Relaxed structures from a DFT study of Hf(N(CH3)2) adsorbed on Hf/N-terminated HfN(100)

They can include metastable forms and reference structures, such as a clean host or a free molecule. Learned potentials proposed many of the starting structures, and made any amorphous part.

A slab (C2H6Hf41N41, net moment 0.6 μB), relaxed in rev-vdW-DF2 with the first 40 atoms held:
90
Lattice="10.1277 0 0 0 10.1277 0 0 0 25" pbc="T T F"
N 0.01 0 6
Hf 5.074 0 6
N 3.048 1.013 6
Hf 8.112 1.013 6
Hf 1.023 2.026 6
N 6.087 2.026 6
Hf 4.061 3.038 6
N 9.125 3.038 6
N 2.035 4.051 6
Hf 7.099 4.051 6
Hf 0.01 5.064 6
N 5.074 5.064 6
Hf 3.048 6.077 6
N 8.112 6.077 6
N 1.023 7.089 6
Hf 6.087 7.089 6
N 4.061 8.102 6
Hf 9.125 8.102 6
Hf 2.035 9.115 6
N 7.099 9.115 6
Hf 0.01 0 8.265
N 5.074 0 8.265
Hf 3.048 1.013 8.265
N 8.112 1.013 8.265
N 1.023 2.026 8.265
Hf 6.087 2.026 8.265
N 4.061 3.038 8.265
Hf 9.125 3.038 8.265
Hf 2.035 4.051 8.265
N 7.099 4.051 8.265
N 0.01 5.064 8.265
Hf 5.074 5.064 8.265
N 3.048 6.077 8.265
Hf 8.112 6.077 8.265
Hf 1.023 7.089 8.265
N 6.087 7.089 8.265
Hf 4.061 8.102 8.265
N 9.125 8.102 8.265
N 2.035 9.115 8.265
Hf 7.099 9.115 8.265
Hf 8.086 1.005 10.523
Hf 1.035 2.021 10.524
Hf 4.064 3.019 10.518
Hf 7.092 4.041 10.521
Hf 0.009 5.063 10.525
Hf 3.051 6.089 10.519
Hf 6.081 7.116 10.523
Hf 9.104 8.111 10.525
Hf 2.055 9.121 10.518
N 7.105 9.115 10.543
N 0.008 0.001 10.558
N 3.05 1.011 10.58
N 6.082 2.027 10.578
N 9.124 3.031 10.555
N 2.04 4.053 10.557
N 5.072 5.067 10.563
N 8.105 6.076 10.551
N 1.016 7.096 10.556
N 4.061 8.102 10.577
Hf 5.078 10.125 10.631
Hf 0.009 0.002 12.701
Hf 9.135 3.052 12.702
Hf 2.023 4.061 12.706
Hf 5.067 5.064 12.704
Hf 8.117 6.066 12.698
Hf 1.007 7.08 12.702
N 5.069 0.002 12.808
Hf 3.013 1.034 12.807
N 8.145 1.028 12.787
N 1.009 2.03 12.846
Hf 6.096 2.062 12.816
N 4.043 3.084 12.785
N 6.093 7.053 12.787
Hf 4.029 8.077 12.815
N 9.138 8.096 12.835
N 1.988 9.101 12.785
Hf 7.122 9.099 12.831
N 7.095 4.06 12.856
N 0.005 5.066 12.852
N 3.041 6.073 12.853
Hf 5.118 10.107 14.893
N 7.058 9.128 15.172
H 8.085 0.837 15.425
H 6.169 7.221 15.424
H 7.962 7.228 15.543
H 9.129 9.507 15.543
C 7.034 7.794 15.789
C 8.127 9.928 15.788
H 6.981 7.855 16.893
H 8.046 9.935 16.893

A slab (C2H6Hf41N41, net moment 1.5 μB), relaxed in rev-vdW-DF2 with the first 40 atoms held:
90
Lattice="10.1277 0 0 0 10.1277 0 0 0 25" pbc="T T F"
N 0.01 0 6
Hf 5.074 0 6
N 3.048 1.013 6
Hf 8.112 1.013 6
Hf 1.023 2.026 6
N 6.087 2.026 6
Hf 4.061 3.038 6
N 9.125 3.038 6
N 2.035 4.051 6
Hf 7.099 4.051 6
Hf 0.01 5.064 6
N 5.074 5.064 6
Hf 3.048 6.077 6
N 8.112 6.077 6
N 1.023 7.089 6
Hf 6.087 7.089 6
N 4.061 8.102 6
Hf 9.125 8.102 6
Hf 2.035 9.115 6
N 7.099 9.115 6
Hf 0.01 0 8.265
N 5.074 0 8.265
Hf 3.048 1.013 8.265
N 8.112 1.013 8.265
N 1.023 2.026 8.265
Hf 6.087 2.026 8.265
N 4.061 3.038 8.265
Hf 9.125 3.038 8.265
Hf 2.035 4.051 8.265
N 7.099 4.051 8.265
N 0.01 5.064 8.265
Hf 5.074 5.064 8.265
N 3.048 6.077 8.265
Hf 8.112 6.077 8.265
Hf 1.023 7.089 8.265
N 6.087 7.089 8.265
Hf 4.061 8.102 8.265
N 9.125 8.102 8.265
N 2.035 9.115 8.265
Hf 7.099 9.115 8.265
Hf 5.076 0.01 10.522
Hf 8.109 1.03 10.52
Hf 1.01 2.028 10.523
Hf 4.078 3.043 10.52
Hf 10.119 5.059 10.521
Hf 3.059 6.073 10.524
Hf 6.09 7.069 10.521
Hf 9.123 8.091 10.524
Hf 2.035 9.113 10.526
N 3.045 1.017 10.554
N 6.09 2.028 10.57
N 9.122 3.042 10.572
Hf 7.099 4.049 10.611
N 2.034 4.05 10.559
N 5.076 5.06 10.573
N 8.108 6.073 10.571
N 1.025 7.083 10.553
N 4.066 8.103 10.554
N 7.099 9.114 10.558
N 0.005 10.126 10.554
Hf 3.035 1.006 12.705
Hf 2.034 4.051 12.706
Hf 1.035 7.095 12.706
Hf 4.055 8.113 12.706
Hf 7.1 9.114 12.705
Hf 0.016 10.113 12.706
N 8.125 0.976 12.792
Hf 6.061 1.983 12.788
N 4.023 3.025 12.792
Hf 9.163 3.01 12.799
N 7.101 4.053 12.796
N 0.043 5.076 12.796
Hf 5.03 5.082 12.799
Hf 8.139 6.125 12.79
N 6.074 7.122 12.796
N 1.029 2.021 12.857
N 3.041 6.079 12.857
N 9.128 8.11 12.859
N 2.036 9.114 12.853
N 5.07 10.12 12.86
Hf 7.08 3.994 14.951
H 5.879 1.156 16.462
N 6.676 3.068 16.723
C 6.158 1.843 17.276
H 7.463 4.967 17.252
C 7.071 4.035 17.733
H 6.905 1.33 17.917
H 5.259 2.018 17.902
H 7.885 3.665 18.387
H 6.226 4.355 18.375

A slab (C2H6Hf41N41, net moment 1.6 μB), relaxed in rev-vdW-DF2 with the first 40 atoms held:
90
Lattice="10.1277 0 0 0 10.1277 0 0 0 25" pbc="T T F"
N 0.01 0 6
Hf 5.074 0 6
N 3.048 1.013 6
Hf 8.112 1.013 6
Hf 1.023 2.026 6
N 6.087 2.026 6
Hf 4.061 3.038 6
N 9.125 3.038 6
N 2.035 4.051 6
Hf 7.099 4.051 6
Hf 0.01 5.064 6
N 5.074 5.064 6
Hf 3.048 6.077 6
N 8.112 6.077 6
N 1.023 7.089 6
Hf 6.087 7.089 6
N 4.061 8.102 6
Hf 9.125 8.102 6
Hf 2.035 9.115 6
N 7.099 9.115 6
Hf 0.01 0 8.265
N 5.074 0 8.265
Hf 3.048 1.013 8.265
N 8.112 1.013 8.265
N 1.023 2.026 8.265
Hf 6.087 2.026 8.265
N 4.061 3.038 8.265
Hf 9.125 3.038 8.265
Hf 2.035 4.051 8.265
N 7.099 4.051 8.265
N 0.01 5.064 8.265
Hf 5.074 5.064 8.265
N 3.048 6.077 8.265
Hf 8.112 6.077 8.265
Hf 1.023 7.089 8.265
N 6.087 7.089 8.265
Hf 4.061 8.102 8.265
N 9.125 8.102 8.265
N 2.035 9.115 8.265
Hf 7.099 9.115 8.265
Hf 8.111 1.002 10.523
Hf 1.023 2.026 10.53
Hf 4.062 3.05 10.523
Hf 7.096 4.069 10.519
Hf -0.001 5.066 10.523
Hf 3.068 6.081 10.521
Hf 9.105 8.098 10.521
Hf 2.046 9.113 10.523
Hf 5.078 10.11 10.519
N 3.055 1.014 10.555
N 6.087 2.026 10.561
N 9.118 3.037 10.555
N 2.035 4.058 10.555
N 5.078 5.066 10.576
N 8.11 6.08 10.576
N 1.023 7.089 10.561
Hf 6.087 7.089 10.601
N 4.063 8.099 10.576
N 7.096 9.113 10.576
N 0.011 10.121 10.555
Hf 0.019 0.007 12.706
Hf 3.039 1.023 12.706
Hf 6.087 2.026 12.707
Hf 9.134 3.028 12.706
Hf 2.026 4.044 12.706
Hf 1.023 7.09 12.708
N 5.06 0.039 12.791
N 7.114 4.012 12.791
Hf 5.06 5.035 12.805
N 3.012 6.064 12.791
Hf 8.139 6.055 12.805
N 6.087 7.089 12.769
Hf 4.034 8.124 12.804
N 9.162 8.115 12.791
Hf 7.113 9.144 12.805
N 8.114 1.017 12.856
N 1.023 2.026 12.857
N 4.06 3.034 12.856
N 0.016 5.063 12.856
N 2.03 9.116 12.856
Hf 6.087 7.086 14.986
N 6.098 7.038 17.045
H 6.649 5.01 17.217
H 5.547 9.068 17.229
C 6.411 5.876 17.856
C 5.782 8.197 17.863
H 5.561 5.589 18.507
H 7.284 6.058 18.515
H 4.905 8.011 18.516
H 6.63 8.48 18.519

A slab (C2H6Hf41N41, net moment 1.5 μB), relaxed in rev-vdW-DF2 with the first 40 atoms held:
90
Lattice="10.1277 0 0 0 10.1277 0 0 0 25" pbc="T T F"
N 0.01 0 6
Hf 5.074 0 6
N 3.048 1.013 6
Hf 8.112 1.013 6
Hf 1.023 2.026 6
N 6.087 2.026 6
Hf 4.061 3.038 6
N 9.125 3.038 6
N 2.035 4.051 6
Hf 7.099 4.051 6
Hf 0.01 5.064 6
N 5.074 5.064 6
Hf 3.048 6.077 6
N 8.112 6.077 6
N 1.023 7.089 6
Hf 6.087 7.089 6
N 4.061 8.102 6
Hf 9.125 8.102 6
Hf 2.035 9.115 6
N 7.099 9.115 6
Hf 0.01 0 8.265
N 5.074 0 8.265
Hf 3.048 1.013 8.265
N 8.112 1.013 8.265
N 1.023 2.026 8.265
Hf 6.087 2.026 8.265
N 4.061 3.038 8.265
Hf 9.125 3.038 8.265
Hf 2.035 4.051 8.265
N 7.099 4.051 8.265
N 0.01 5.064 8.265
Hf 5.074 5.064 8.265
N 3.048 6.077 8.265
Hf 8.112 6.077 8.265
Hf 1.023 7.089 8.265
N 6.087 7.089 8.265
Hf 4.061 8.102 8.265
N 9.125 8.102 8.265
N 2.035 9.115 8.265
Hf 7.099 9.115 8.265
Hf 8.111 1.013 10.526
Hf 1.025 2.038 10.523
Hf 4.056 3.058 10.521
Hf 7.088 4.053 10.524
Hf 0.028 5.067 10.52
Hf 6.067 7.086 10.521
Hf 9.135 8.1 10.522
Hf 2.04 9.098 10.521
Hf 5.071 10.117 10.524
N 0.014 0.003 10.555
N 3.047 1.014 10.559
N 6.08 2.023 10.553
N 9.123 3.043 10.554
N 2.039 4.054 10.574
N 5.07 5.068 10.571
Hf 3.046 6.078 10.611
N 8.111 6.077 10.558
N 1.026 7.086 10.571
N 4.057 8.1 10.573
N 7.101 9.11 10.554
Hf 0.003 0.013 12.706
Hf 3.048 1.015 12.707
Hf 6.093 2.013 12.706
Hf 9.111 3.032 12.706
Hf 8.111 6.076 12.705
Hf 7.11 9.121 12.706
N 4.073 3.005 12.796
Hf 2.006 4.014 12.8
Hf 5.121 5.036 12.791
N 10.1 5.051 12.791
N 3.051 6.077 12.796
Hf 0.98 7.112 12.789
N 6.12 7.101 12.795
Hf 4.081 8.146 12.799
N 2.022 9.153 12.793
N 5.076 0.007 12.858
N 8.111 1.012 12.853
N 1.019 2.019 12.857
N 7.107 4.048 12.859
N 9.118 8.105 12.86
Hf 3.002 6.111 14.951
H 0.438 7.79 16.497
N 2.159 6.634 16.735
H 3.869 5.483 17.239
C 1.053 7.36 17.303
C 3.029 6.034 17.732
H 0.401 6.707 17.92
H 1.393 8.19 17.956
H 2.505 5.291 18.366
H 3.505 6.784 18.395
